Relaxed crystal structures

NiBrCl (R3m), relaxed in PBE:
{"group": "R3m", "cell": {"a": 3.595, "c": 20.365}, "sites": [["Ni", "3a", 0, 0, 0], ["Cl", "3a", 0, 0, 0.2709], ["Br", "3a", 0, 0, 0.7374]]}

Ni2FeCl6 (P-31m), relaxed in PBE:
{"group": "P-31m", "cell": {"a": 6.107, "c": 6.729}, "sites": [["Fe", "1a", 0, 0, 0], ["Ni", "2c", "1/3", "2/3", 0], ["Cl", "6k", 0.3391, 0, 0.1971]]}

NiCl2 (I212121), relaxed in PBE:
{"group": "I2_12_12_1", "cell": {"a": 5.914, "b": 6.576, "c": 8.596}, "sites": [["Ni", "4c", 0, 0.25, 0.1467], ["Cl", "4a", 0.2107, 0, 0.25], ["Cl", "4b", 0.25, 0.4166, 0]]}
